Relaxed surfaces of SrNa5GeSb5P12O48 (P2/m)

Miller indices refer to the conventional cell with roughly a = 8.0 Å, b = 15.6 Å, c = 7.3 Å, beta = 92.2°. A slab's termination, or an adsorbate's site, needn't be the most stable one. Unless it was free, the lattice is the bulk crystal's, which may come from another functional.

A (13-2) slab (4 Ge, 20 Na, 192 O, 48 P, 20 Sb and 4 Sr atoms), relaxed in r2SCAN with the first 120 atoms held:
288
Lattice="17.3068 0 0 4.3482 18.5974 0 0 0 26.9178" pbc="T T F"
O 14.736 1.293 11.593
O 3.315 2.767 11.623
O 1.048 4.383 11.605
O 6.92 5.878 11.622
O 4.657 7.495 11.598
O 10.533 8.98 11.632
O 8.263 10.613 11.605
O 14.141 12.064 11.637
O 11.906 13.686 11.617
O 17.672 15.166 11.638
O 21.359 18.267 11.639
O 15.483 16.704 11.657
P 15.503 2.65 11.81
P 1.805 5.745 11.826
P 5.415 8.857 11.815
P 16.218 18.069 11.82
P 8.999 11.978 11.891
P 12.706 15.019 11.862
Sb 1.435 2.485 12.029
Sb 5.044 5.604 12.041
Na 13.698 5.604 12.041
Na 17.307 8.672 12.021
Sb 12.263 11.797 12.037
Sr 7.218 14.903 12.041
Ge 15.872 14.903 12.041
Na 10.827 17.892 11.969
Sb 19.481 18.008 12.045
Na 10.088 2.536 12.062
Sb 8.653 8.723 12.054
Na 3.609 11.914 12.113
P 19.038 14.786 12.22
P 5.437 17.827 12.191
P 4.674 2.352 12.268
P 8.284 5.464 12.257
P 11.892 8.558 12.273
P 15.526 11.737 12.262
O 10.384 11.538 12.443
O 16.261 13.101 12.426
O 14.071 14.64 12.445
O 17.602 17.742 12.446
O 1.826 0.595 12.477
O 16.862 2.228 12.451
O 5.432 3.714 12.485
O 3.169 5.331 12.461
O 9.04 6.826 12.477
O 6.773 8.441 12.459
O 12.659 9.915 12.489
O 19.838 16.12 12.465
O 11.133 0.285 12.954
O 14.745 3.399 12.968
O 18.355 6.496 12.982
O 4.648 9.603 12.968
O 11.906 15.783 12.983
O 8.264 12.679 13.073
O 8.328 1.601 13.413
O 11.928 4.699 13.431
O 15.546 7.814 13.422
O 5.46 16.947 13.379
O 8.977 16.953 13.371
O 4.631 1.547 13.496
O 8.249 4.662 13.487
O 11.849 7.76 13.505
O 15.548 11.006 13.547
O 19.065 11.011 13.539
O 5.439 13.979 13.459
O 19.087 13.979 13.459
O 16.261 15.279 13.844
O 1.822 2.865 13.935
O 5.432 5.962 13.95
O 12.62 12.176 13.934
O 19.877 18.355 13.949
O 9.044 9.076 13.964
O 11.136 2.535 14.441
O 14.745 5.647 14.433
O 18.351 8.766 14.441
O 11.866 18.043 14.428
O 13.403 0.92 14.458
O 17.008 4.03 14.457
O 3.315 7.133 14.467
O 6.923 10.217 14.472
O 4.687 11.838 14.452
O 10.454 13.319 14.473
O 8.264 14.857 14.492
O 14.141 16.42 14.475
P 8.285 0.803 14.645
P 11.893 3.897 14.661
P 15.503 7.009 14.65
P 19.088 10.131 14.727
P 5.487 13.172 14.697
P 8.999 16.221 14.656
Na 20.916 16.045 14.805
Sb 11.524 0.638 14.864
Na 2.87 0.689 14.897
Na 6.479 3.757 14.877
Sb 15.133 3.757 14.877
Na 10.088 6.825 14.856
Sb 18.742 6.876 14.889
Sb 5.044 9.95 14.873
Na 13.698 10.067 14.949
Ge 8.653 13.056 14.877
Sr 17.307 13.056 14.877
Sb 12.263 16.161 14.881
P 15.526 15.98 15.026
P 14.762 0.504 15.103
P 1.065 3.616 15.092
P 4.674 6.711 15.108
P 8.307 9.89 15.097
P 11.819 12.939 15.056
O 9.644 0.381 15.286
O 15.52 1.866 15.32
O 13.257 3.483 15.296
O 1.822 4.978 15.313
O 16.862 6.593 15.295
O 5.441 8.068 15.325
O 3.166 9.691 15.278
O 9.042 11.254 15.261
O 6.853 12.793 15.28
O 12.62 14.273 15.301
O 10.384 15.895 15.281
O 16.263 17.345 15.312
O 12.498 11.607 7.724
O 1.47 2.532 7.818
O 5.245 5.552 7.781
O 8.927 8.538 7.764
O 19.555 18.108 7.848
O 15.742 14.923 7.9
O 9.699 16 8.055
O 9.145 0.345 8.185
O 2.526 9.574 8.332
O 12.685 3.206 8.366
O 10.483 4.484 8.376
O 16.347 6.427 8.388
O 17.641 10.863 8.393
O 6.208 12.816 8.445
O 6.897 1.47 8.489
O 14.141 7.705 8.458
O 4.01 14.063 8.474
O 7.539 17.283 8.549
O 1.084 0.126 8.591
O 4.746 3.185 8.577
O 19.142 15.707 8.561
O 8.326 6.242 8.704
O 11.916 9.322 8.702
O 15.457 12.518 8.761
O 6.109 15.307 8.766
P 1.705 1.527 8.857
Na 17.018 4.305 8.925
P 5.412 4.594 8.868
P 9.04 7.647 8.91
P 12.609 10.741 8.886
O 19.798 12.011 8.869
P 19.858 17.108 8.879
Na 13.628 1.227 8.974
Na 3.17 7.531 8.974
P 16.101 13.952 8.956
O 12.637 5.603 9.075
P 19.085 10.574 9.126
Na 6.804 10.779 9.075
P 5.478 13.902 9.143
P 8.893 16.702 9.08
P 8.293 1.059 9.185
Sb 5.111 1.379 9.243
P 11.891 4.154 9.176
P 15.518 7.298 9.25
Sb 12.397 7.507 9.246
O 17.612 13.606 9.162
Sb 19.548 13.895 9.154
Na 10.155 14.12 9.241
Sr 14.408 16.918 9.222
Ge 5.844 17.037 9.158
O 3.191 1.22 9.288
O 6.863 4.145 9.292
Sb 8.781 4.421 9.258
O 16.255 8.759 9.33
Sb 15.956 10.669 9.271
O 3.995 16.742 9.256
O 10.476 7.183 9.377
O 14.058 10.318 9.364
O 8.945 2.503 9.506
O 9.68 18.092 9.477
O 1.021 2.03 10.196
O 4.705 5.107 10.179
O 8.327 8.262 10.178
O 11.912 11.347 10.165
O 19.1 17.557 10.202
O 15.511 14.521 10.279
O 8.756 15.962 10.392
O 11.824 0.172 10.509
O 8.111 0.345 10.484
O 15.538 3.443 10.571
O 11.58 3.858 10.601
O 1.846 6.563 10.602
O 15.175 6.871 10.634
O 5.457 9.675 10.592
O 18.885 10.374 10.59
O 5.374 13.805 10.646
O 12.694 15.824 10.611
O 8.956 12.855 10.702
O 6.145 17.146 10.969
O 5.479 1.641 11.119
O 9.065 4.705 11.134
O 12.65 7.761 11.146
O 19.798 13.997 11.075
O 16.267 10.897 11.161
O 7.527 1.6 15.772
O 11.112 4.656 15.784
O 14.698 7.72 15.798
O 4.728 13.962 15.843
O 8.259 17.061 15.757
O 18.38 10.812 15.948
O 15.569 15.103 16.216
O 5.002 2.49 16.283
O 1.024 2.798 16.316
O 8.597 5.503 16.317
O 4.639 5.918 16.347
O 11.831 12.135 16.307
O 19.151 14.154 16.272
O 5.64 17.584 16.328
O 19.068 18.283 16.326
O 12.066 9.016 16.434
O 8.353 9.189 16.408
O 15.769 11.997 16.525
O 9.014 13.437 16.639
O 11.85 1.099 16.739
O 15.472 4.254 16.739
O 1.85 7.331 16.722
O 5.425 10.402 16.716
O 12.613 16.611 16.753
O 11.232 6.858 17.411
O 14.845 9.866 17.441
O 9.701 2.178 17.54
O 3.921 0.602 17.588
O 13.314 5.216 17.626
O 16.986 8.141 17.63
Sb 8.569 17.289 17.646
O 10.467 17.64 17.554
Sb 7.779 1.854 17.672
P 4.659 2.063 17.668
Sb 11.396 4.94 17.66
P 8.286 5.207 17.741
Sb 15.066 7.982 17.675
P 11.884 8.302 17.733
Sr 10.117 11.04 17.696
O 3.224 11.216 17.661
Na 14.37 13.839 17.677
O 7.54 3.758 17.843
Ge 18.681 10.921 17.76
P 15.632 11.256 17.838
Sb 4.977 14.064 17.764
P 19.047 14.056 17.775
O 6.913 14.352 17.756
Na 17.722 17.179 17.842
P 5.44 17.385 17.791
Na 17.007 1.83 17.944
Na 6.549 8.134 17.944
P 11.137 1.714 18.007
Na 3.159 5.056 17.993
P 4.667 10.85 18.038
P 8.424 14.006 17.962
O 4.727 15.947 18.049
P 11.916 17.218 18.032
P 14.765 4.767 18.05
P 18.472 7.834 18.061
O 8.261 0.039 18.216
O 11.851 3.119 18.214
O 18.416 12.651 18.152
O 9.068 15.44 18.156
O 15.431 6.176 18.341
O 19.093 9.235 18.327
O 13.28 7.891 18.429
O 16.986 10.675 18.368
O 5.383 12.251 18.357
O 20.515 13.896 18.444
O 6.036 1.656 18.46
O 3.829 2.934 18.529
O 9.694 4.877 18.541
O 18.317 15.142 18.472
O 6.884 17.096 18.525
O 7.492 6.155 18.552
O 4.692 18.384 18.586
O 11.032 9.016 18.733
O 14.826 11.958 18.863
O 8.783 13.035 19.018
O 14.932 3.809 19.137
O 18.707 6.829 19.1
O 4.97 9.85 19.07
O 11.25 0.823 19.154
O 12.027 16.351 19.194

A (101) slab (2 Ge, 10 Na, 96 O, 24 P, 10 Sb and 2 Sr atoms), relaxed in r2SCAN with the first 48 atoms held:
144
Lattice="11.044 0 0 0 15.582 0 0 0 25.6654" pbc="T T F"
P 8.336 5.19 11.043
P 8.336 10.392 11.043
P 8.31 0 11.133
Sr 0.861 0 11.476
Sb 6.383 2.604 11.476
Na 0.861 5.231 11.476
Sb 6.383 7.791 11.476
Na 0.861 10.351 11.476
Sb 6.383 12.978 11.476
P 4.457 0 11.819
P 4.431 5.19 11.909
P 4.431 10.392 11.909
O 5.253 1.251 12.349
O 5.253 14.331 12.349
O 3.117 0 12.446
O 5.247 3.934 12.394
O 3.065 5.186 12.448
O 5.246 6.449 12.385
O 5.246 9.133 12.385
O 3.065 10.396 12.448
O 5.247 11.648 12.394
O 8.165 5.186 12.594
O 8.165 10.396 12.594
O 8.208 0 12.662
O 7.565 2.6 13.013
O 7.582 7.791 13.003
O 7.565 12.982 13.013
O 1.558 2.443 13.09
O 1.558 13.139 13.09
O 10.5 3.832 13.214
O 10.486 6.53 13.224
O 1.617 7.791 13.153
O 10.486 9.052 13.224
O 10.5 11.75 13.214
O 10.406 1.299 13.256
O 10.406 14.282 13.256
P 0.211 2.532 13.692
P 0.253 7.791 13.7
P 0.211 13.05 13.692
Ge 9.36 0 14.128
Na 3.838 2.465 14.128
Sb 9.36 5.171 14.128
Na 3.838 7.791 14.128
Sb 9.36 10.411 14.128
Na 3.838 13.117 14.128
P 7.465 2.532 14.563
P 7.422 7.791 14.555
P 7.465 13.05 14.563
O 1.801 7.914 7.282
O 4.594 3.838 7.846
O 4.417 1.321 7.94
O 6.716 2.469 7.937
O 0.723 2.602 7.87
O 4.531 6.534 7.9
O 4.588 9.083 7.894
O 4.412 11.79 7.887
O 6.689 12.942 7.927
O 0.724 13.05 7.871
O 4.541 14.313 7.913
O 6.747 7.771 7.955
P 5.321 2.503 8.386
P 5.344 7.788 8.39
P 5.3 13.031 8.387
P 1.478 7.795 8.708
Sb 3.488 5.12 8.809
Na 8.94 7.812 8.822
Sb 3.448 10.385 8.841
Ge 3.561 15.544 8.844
Na 9.452 2.518 8.92
Na 9.449 13.098 8.911
P 1.354 2.455 9.198
P 1.347 13.072 9.211
O 2.121 6.395 9.348
O 0.106 7.801 9.286
O 2.242 1.126 9.37
O 2.429 14.214 9.443
O 2.34 3.715 9.536
O 2.285 8.976 9.538
O 2.124 11.647 9.518
O 5.157 2.608 9.962
O 5.159 7.793 9.963
O 5.148 12.981 9.967
O 4.599 0.013 10.308
O 0.421 2.379 10.383
O 4.602 5.205 10.37
O 4.607 10.397 10.372
O 0.402 13.2 10.383
O 9.702 5.174 10.502
O 9.702 10.395 10.501
O 9.64 15.578 10.482
O 7.522 1.258 10.627
O 7.511 3.948 10.573
O 7.54 6.461 10.578
O 7.531 9.127 10.577
O 7.519 11.64 10.577
O 7.514 14.331 10.622
O 8.306 1.305 14.989
O 8.204 6.521 15.024
O 8.221 9.049 15.039
O 8.148 11.729 15.041
O 8.32 14.27 15.009
O 8.162 3.845 15.056
O 6.056 7.788 15.123
O 6.109 2.358 15.171
O 6.109 13.223 15.168
O 0.117 2.556 15.255
O 0.126 7.746 15.26
O 0.132 12.928 15.252
O 10.473 0.046 15.596
O 2.352 3.908 15.655
O 10.524 5.234 15.67
O 2.347 9.149 15.68
O 10.513 10.439 15.676
O 2.352 14.319 15.738
Sr 6.704 0.011 16.5
O 2.52 6.316 16.641
O 2.482 1.128 16.731
Na 6.742 5.338 16.712
Na 6.755 10.213 16.728
O 2.475 11.523 16.735
P 3.037 4.806 16.786
O 4.513 4.847 16.75
P 3.027 10.022 16.833
O 4.499 10.103 16.786
Sb 1.18 2.713 16.88
Sb 1.226 7.889 16.879
Sb 1.153 13.069 16.903
P 2.943 15.203 16.915
O 4.428 15.245 16.97
P 10.249 0.088 17.124
P 10.27 5.289 17.225
P 10.251 10.447 17.229
O 8.843 0.21 17.598
O 8.866 5.429 17.641
O 8.843 10.529 17.646
O 10.834 14.308 17.633
O 0.072 1.278 17.707
O 10.877 3.923 17.692
O 10.917 9.109 17.679
O 0.136 6.469 17.752
O 0.053 11.67 17.777
O 2.422 3.944 17.992
O 2.452 9.105 18.018
O 2.321 14.324 18.083

A (111) slab (3 Ge, 15 Na, 144 O, 36 P, 15 Sb and 3 Sr atoms), relaxed in r2SCAN with the first 98 atoms held:
216
Lattice="11.044 0 0 5.0914 16.4597 0 0 0 31.3169" pbc="T T F"
Na 0.861 1.535 12.324
Na 8.929 9.855 12.354
P 4.431 1.356 12.72
O 7.521 5.522 12.72
P 12.556 9.651 12.744
O 4.454 13.699 12.742
O 5.247 0.012 12.775
O 13.311 8.266 12.778
O 4.601 6.785 12.929
O 12.657 15.008 12.931
O 6.65 14.835 12.954
Sb 6.383 3.959 13.148
O 9.702 6.738 13.068
Ge 14.451 12.188 13.148
O 3.065 1.179 13.229
O 11.208 9.541 13.343
O 8.165 1.132 13.367
O 5.201 9.368 13.366
O 7.52 7.905 13.522
O 15.591 16.11 13.518
O 5.246 2.395 13.576
P 8.336 6.561 13.576
O 13.404 10.677 13.555
P 5.302 14.725 13.552
Na 8.929 14.522 13.943
Na 11.905 6.382 13.973
O 10.486 2.201 14.397
O 5.246 4.936 14.441
P 4.431 6.282 14.397
O 7.514 10.431 14.429
O 13.404 13.138 14.392
P 12.556 14.445 14.376
O 4.559 11.716 14.535
O 7.582 3.467 14.594
O 1.617 3.418 14.736
O 9.649 11.647 14.74
Sb 9.36 0.624 14.814
Sb 6.383 8.869 14.819
O 3.065 6.112 14.908
O 11.208 14.167 14.917
O 8.165 6.064 15.046
O 5.201 14.29 15.041
O 10.486 4.589 15.21
O 7.514 12.8 15.236
O 13.311 15.522 15.248
P 11.297 3.242 15.254
O 5.247 7.314 15.26
P 8.31 11.445 15.334
Na 3.838 3.104 15.658
Sr 11.905 11.334 15.658
P 4.457 11.224 15.983
O 8.234 1.619 16.107
P 7.422 2.967 16.063
O 10.5 7.146 16.069
O 5.253 9.868 16.081
O 7.52 15.354 16.057
O 10.554 0.144 16.271
O 7.565 8.378 16.276
O 4.611 0.097 16.409
O 12.602 8.501 16.4
Sb 9.36 5.584 16.503
Sb 6.383 13.799 16.497
O 6.059 2.79 16.581
O 14.161 11.022 16.577
O 11.137 2.742 16.723
O 8.208 10.952 16.781
O 2.429 1.272 16.876
O 8.234 4.007 16.92
P 11.255 8.223 16.941
O 10.406 9.53 16.925
O 5.253 12.238 16.888
P 8.336 16.386 16.92
Na 11.905 16.286 17.344
Na 3.838 8.146 17.374
O 2.429 3.813 17.74
P 15.475 16.107 17.741
O 8.22 6.558 17.799
P 7.465 7.943 17.765
O 10.406 11.991 17.762
O 5.247 14.763 17.795
O 10.554 5.076 17.95
O 12.602 13.127 17.974
O 7.565 13.3 17.951
O 4.611 5.029 18.088
Sb 1.292 2.25 18.169
Ge 9.36 10.48 18.169
O 14.109 15.93 18.249
O 11.154 7.66 18.386
O 6.117 7.833 18.363
O 8.165 15.883 18.387
O 2.428 6.197 18.542
O 10.5 14.402 18.538
O 11.198 0.687 18.597
P 3.244 4.852 18.597
O 8.313 8.969 18.575
P 11.255 13.017 18.572
Na 6.814 4.673 18.993
Na 14.882 12.813 18.963
O 10.099 8.177 7.541
O 12.866 7.494 7.595
O 9.352 15.982 7.551
Sb 11.28 6.349 7.91
O 7.909 15.852 7.936
O 11.79 16.39 7.917
O 2.389 2.005 8.132
O 3.857 8.88 8.191
O 0.557 0.125 8.511
O 12.514 9.764 8.517
P 5.392 0.133 8.552
P 1.952 0.576 8.65
P 13.516 8.544 8.55
O 5.019 1.627 8.732
Na 5.896 8.195 8.999
P 9.561 8.273 8.975
Na 14.234 16.232 8.982
O 8.104 8.207 9.218
O 4.444 4.12 9.343
O 12.501 5.247 9.278
O 13.014 12.145 9.415
O 10.445 12.505 9.389
O 10.344 7.024 9.611
O 6.78 5.123 9.735
O 10.076 9.587 9.727
Sb 3.545 2.441 9.755
Sb 11.582 10.842 9.862
O 14.966 13.621 9.905
O 10.274 15.878 9.927
O 13.339 7.881 9.967
O 2.502 0.717 10.117
P 5.397 5.02 10.222
O 4.691 6.426 10.21
O 12.704 14.555 10.212
P 13.584 13.257 10.343
P 12.449 4.772 10.734
O 2.164 3.362 10.789
Na 9.014 5.319 10.834
P 9.835 12.714 10.827
O 8.358 12.78 10.84
Sr 6.06 12.981 10.914
O 7.451 0.649 11.024
O 4.604 8.888 11.052
O 12.68 10.053 11.246
O 9.696 1.668 11.344
O 4.618 1.897 11.279
O 11.119 4.577 11.346
O 6.659 10.317 11.426
Sb 11.48 15.517 11.446
Sb 3.417 7.321 11.451
O 10.48 11.467 11.505
O 5.209 4.459 11.67
O 2.287 5.726 11.656
O 10.368 13.924 11.675
O 13.358 12.712 11.763
P 8.33 1.631 11.901
O 7.585 3.005 11.868
P 5.31 9.952 11.944
O 4.454 11.255 11.905
O 11.174 3.19 19.441
P 10.384 4.552 19.41
O 8.205 11.385 19.384
P 7.449 12.739 19.409
O 5.447 0.445 19.631
O 2.437 1.698 19.604
O 13.38 8.781 19.633
O 10.491 10.011 19.562
O 5.25 2.902 19.671
O 4.565 9.852 19.82
O 9.024 4.341 19.926
Sb 12.328 7.137 19.902
O 6.075 12.631 19.943
Sb 9.373 15.363 19.896
O 11.151 12.537 20.028
O 3.071 4.354 20.054
O 7.509 1.706 20.164
P 6.045 1.732 20.347
O 11.201 5.551 20.263
O 8.302 13.753 20.268
P 3.266 9.702 20.536
O 13.625 11.144 20.484
Na 9.704 1.506 20.606
Sr 6.76 9.107 20.63
O 7.417 6.745 20.856
P 10.374 9.474 21.007
P 2.229 1.193 21.072
O 10.988 8.025 21.056
O 8.158 16.319 21.133
O 5.746 4.959 21.226
O 13.247 13.753 21.202
O 2.501 6.613 21.299
Sb 4.33 3.628 21.372
O 10.56 14.978 21.412
O 0.845 0.882 21.504
O 9.015 9.458 21.59
Sb 12.229 12.024 21.558
O 5.54 2.008 21.827
O 2.921 2.291 21.909
P 6.497 6.209 21.946
O 11.4 10.303 21.873
O 3.306 9.237 21.976
O 5.392 7.339 22.116
Na 9.498 6.024 22.297
Na 6.442 14.962 22.529
O 10.729 12.774 22.587
O 3.46 4.739 22.727
P 2.373 5.908 22.725
P 13.795 13.895 22.674
P 10.347 14.267 22.789
O 15.185 14.352 22.822
O 12.04 5.485 23.024
O 7.189 5.786 23.186
O 13.377 12.451 23.176
Ge 4.308 8.244 23.439
O 9.044 14.467 23.429
O 12.91 15.05 23.399
O 2.99 6.952 23.684
O 11.477 14.873 23.791

A (132) slab (4 Ge, 20 Na, 192 O, 48 P, 20 Sb and 4 Sr atoms), relaxed in r2SCAN with the first 120 atoms held:
288
Lattice="17.8047 0 0 -3.9811 18.4439 0 0 0 25.9717" pbc="T T F"
P 10.287 0.548 11.045
P 6.601 3.665 11
P 3.027 6.642 10.968
P 13.568 12.836 11.05
P 9.924 15.909 11.039
P -0.661 9.703 11.069
O 0.479 2.186 11.285
O 12.677 3.929 11.251
O 14.724 5.33 11.325
O 11.014 8.351 11.328
O 7.386 11.389 11.302
O 3.756 14.482 11.295
O 0.134 17.566 11.299
O 16.216 0.754 11.363
O 9.004 6.904 11.382
O 5.415 9.817 11.416
O 1.693 13.036 11.372
O -1.921 16.118 11.37
Na 10.193 4.077 11.526
Sb 4.921 0.911 11.584
Na 13.824 0.86 11.616
Sb 1.29 3.96 11.6
Sr 6.562 7.04 11.596
Ge 15.464 7.04 11.596
Sb 11.833 10.12 11.592
Na -0.7 13.219 11.576
Sb 8.202 13.168 11.609
Sb 4.571 16.262 11.596
Na 13.473 16.262 11.596
Na 2.931 10.002 11.667
O 11.431 1.044 11.821
O 7.708 4.262 11.777
O 4.119 7.176 11.811
O 14.712 13.326 11.83
O 11.063 16.405 11.823
O 5.737 2.69 11.891
O 2.11 5.728 11.865
O -1.601 8.749 11.867
O 0.446 10.15 11.942
O 12.645 11.893 11.907
O 9.008 14.957 11.894
O 5.386 18.041 11.898
P 17.36 1.243 12.143
P 13.785 4.376 12.123
P 2.836 13.531 12.148
P 10.096 7.438 12.225
P 6.523 10.414 12.193
P -0.782 16.614 12.154
O 3.324 1.491 12.528
O -0.296 4.56 12.54
O 13.928 7.604 12.488
O 10.247 10.713 12.537
O 6.605 13.774 12.537
O 2.972 16.85 12.526
O 0.475 0.066 12.638
O 14.648 3.154 12.623
O 3.76 12.353 12.633
O 0.134 15.435 12.649
O 11.014 6.237 12.667
O 7.462 9.286 12.714
O 5.727 0.404 13.323
O 2.102 3.486 13.338
O 16.204 6.554 13.258
O 12.652 9.603 13.305
O 9.018 12.685 13.349
O 5.386 15.773 13.334
O 17.061 2.065 13.435
O 13.419 5.127 13.434
O 6.157 11.279 13.432
O 2.537 14.348 13.443
O -1.092 17.433 13.446
O 9.738 8.235 13.483
P 13.57 8.402 13.747
P 3.025 2.308 13.824
P -0.661 5.425 13.779
P 9.881 11.463 13.848
P 6.306 14.596 13.829
P 2.662 17.669 13.818
O 5.415 5.689 14.03
O 14.658 0.882 14.078
O 8.954 2.513 14.142
O 11.022 3.946 14.064
O 7.462 7.09 14.104
O 3.752 10.111 14.107
O 0.124 13.149 14.08
O -3.506 16.242 14.074
O 8.622 17.878 14.148
O 1.742 8.664 14.161
O -1.846 11.577 14.195
O 12.235 14.795 14.151
Na 2.931 5.837 14.305
Na 6.562 2.62 14.395
Sb 15.464 2.671 14.363
Sb 11.833 5.72 14.379
Sr -0.7 8.8 14.375
Ge 8.202 8.8 14.375
Na 13.473 11.762 14.446
Sb 4.571 11.88 14.371
Sb 0.94 14.928 14.388
Na 9.843 14.979 14.355
Sb -2.691 18.022 14.375
Na 6.212 18.022 14.375
O 4.169 2.804 14.6
O 0.446 6.022 14.556
O 12.652 7.488 14.644
O 14.662 8.935 14.59
O 8.942 10.509 14.646
O 7.45 15.086 14.609
O 3.801 18.165 14.602
O 2.106 1.357 14.677
O 16.28 4.45 14.67
O 10.989 11.91 14.721
O 5.383 13.653 14.686
O 1.746 16.717 14.673
P 10.098 3.003 14.922
P 6.523 6.136 14.902
P 13.379 15.291 14.927
P 9.761 18.374 14.933
P 2.834 9.197 15.004
P -0.739 12.174 14.972
O 9.552 5.066 6.872
O 2.829 11.189 6.937
O -0.706 14.189 6.967
O 13.499 17.293 6.963
O 6.957 7.803 7.18
O 2.304 8.624 7.326
O 9.599 2.513 7.392
O 13 14.729 7.426
O 9.171 18.211 7.372
O 13.841 2.393 7.489
Na 9.352 7.186 7.529
O -1.161 11.625 7.46
O 5.962 5.386 7.639
P 10.14 4.079 7.792
P 3.158 10.045 7.807
Na 6.746 9.994 7.908
P -0.433 13.111 7.935
P 13.773 16.2 7.911
Na -0.058 0.935 7.969
O 11.607 4.106 8.038
Na 3.095 13.221 7.981
Na -0.471 16.271 7.981
P 14.094 1.05 8.072
O 4.57 9.714 8.094
O 15.478 0.577 8.236
P 6.665 6.763 8.215
O 0.94 12.876 8.427
O -2.658 15.921 8.374
O 7.77 0.53 8.482
O 4.076 3.642 8.516
O 0.435 6.713 8.525
O 12.743 8.138 8.543
O 14.737 9.716 8.535
O 11.033 12.862 8.488
O 5.431 14.452 8.526
O 7.475 15.971 8.494
O 2.079 2.05 8.577
O 9.011 11.312 8.551
O 1.754 17.438 8.556
O 16.206 5.217 8.652
Sr 13.81 4.566 8.751
Sb 8.552 2.234 8.982
Ge 4.807 5.234 8.995
Sb 1.325 8.392 8.951
Sb -2.289 11.431 8.999
Sb 11.894 14.542 8.974
Sb 8.272 17.681 8.985
O 7.841 6.438 9.086
O 9.403 3.991 9.242
O 5.439 7.045 9.201
O 2.295 10.083 9.219
O -1.452 13.189 9.239
O 12.765 16.279 9.23
P 3.21 2.611 9.331
P 10.132 11.834 9.341
P 6.543 14.943 9.344
P 2.87 17.963 9.348
O 13.213 0.92 9.442
P -0.456 5.735 9.443
P 13.812 8.684 9.387
O 6.887 2.922 9.642
O 3.23 5.925 9.617
O -0.336 9.144 9.635
O 13.815 12.177 9.64
O 10.195 15.281 9.617
O 6.575 18.382 9.61
O 4.199 1.498 9.847
O 0.499 4.588 9.888
O 14.743 7.577 9.94
O 11.107 10.735 9.853
O 7.494 13.821 9.863
O 3.858 16.864 9.853
O 6.534 0.361 10.626
O 2.868 3.402 10.648
O 5.586 4.774 10.575
O 2.068 7.849 10.635
O 13.428 9.587 10.614
O 9.805 12.672 10.629
O 6.197 15.778 10.627
O 9.325 1.742 10.681
O -0.79 6.558 10.704
O -1.572 10.941 10.72
O 12.595 14.024 10.691
O 8.941 17.086 10.691
O 17.469 0.061 15.345
O 11.071 1.816 15.28
O 13.861 3.167 15.342
O 7.434 4.899 15.251
O 3.793 7.99 15.337
O 6.651 9.282 15.267
O 2.994 12.437 15.324
O 14.341 14.098 15.291
O -0.673 15.478 15.345
O 10.744 17.198 15.281
O 10.238 6.252 15.358
O 0.276 11.065 15.396
O 8.923 8.262 16.032
O 16.173 2.018 16.109
O 12.559 5.105 16.118
O 5.363 11.252 16.084
O 1.663 14.341 16.124
O -1.977 17.419 16.119
O 9.851 3.662 16.332
O 6.198 6.695 16.337
O -1.025 12.917 16.329
O 13.471 0.559 16.354
O 2.631 9.914 16.355
O 13.11 15.901 16.362
P 6.317 10.104 16.529
O 10.453 14.919 16.53
P 17.123 0.896 16.627
P 13.534 4.006 16.63
P 9.854 7.155 16.585
P 2.651 13.228 16.641
P -0.99 16.321 16.624
O 7.313 2.651 16.732
O 14.263 11.848 16.73
O 6.92 18.004 16.742
O 3.566 5.757 16.752
O 0.422 8.794 16.771
O -1.98 9.402 16.885
Sb 11.773 1.297 16.997
Sb 8.15 4.408 16.972
Sb 4.536 7.447 17.021
Ge 1.055 10.605 16.977
Sb -2.691 13.606 16.99
Sb 11.413 16.603 16.987
Sr 9.856 11.273 17.221
O 7.46 10.622 17.32
O 0.43 1.387 17.446
O 14.655 4.527 17.421
O 8.93 6.123 17.437
O 10.923 7.701 17.429
O 5.427 9.126 17.447
O 3.783 13.79 17.394
O 0.126 16.845 17.416
O 4.921 2.964 17.545
O 12.633 2.977 17.484
O 1.785 12.197 17.456
O -1.909 15.31 17.489
O 12.21 18.312 17.478
O 4.539 18.362 17.598
O 8.188 15.262 17.736
P -0.803 9.076 17.757
O 1.292 6.125 17.878
O 12.059 11.734 17.933
P 9.572 14.79 17.9
Na 2.766 2.618 17.99
P 6.295 2.729 18.037
Na 5.919 14.904 18.003
Na 2.351 18.013 17.991
Na -0.885 5.845 18.064
P 5.912 18.084 18.06
P 2.704 5.794 18.165
P 13.526 11.76 18.18
O -0.101 10.453 18.333
Na 14.314 8.653 18.442
O 10.666 1.111 18.546
O 7.023 4.214 18.512
O 9.825 13.446 18.483
O 3.557 7.215 18.646
O 14.067 13.326 18.58
O 10.514 16.072 18.6
O -1.096 8.036 18.791
O 6.567 1.65 19.004
O 3.033 4.651 19.034
O 6.186 16.99 19.009
O 14.114 10.774 19.1
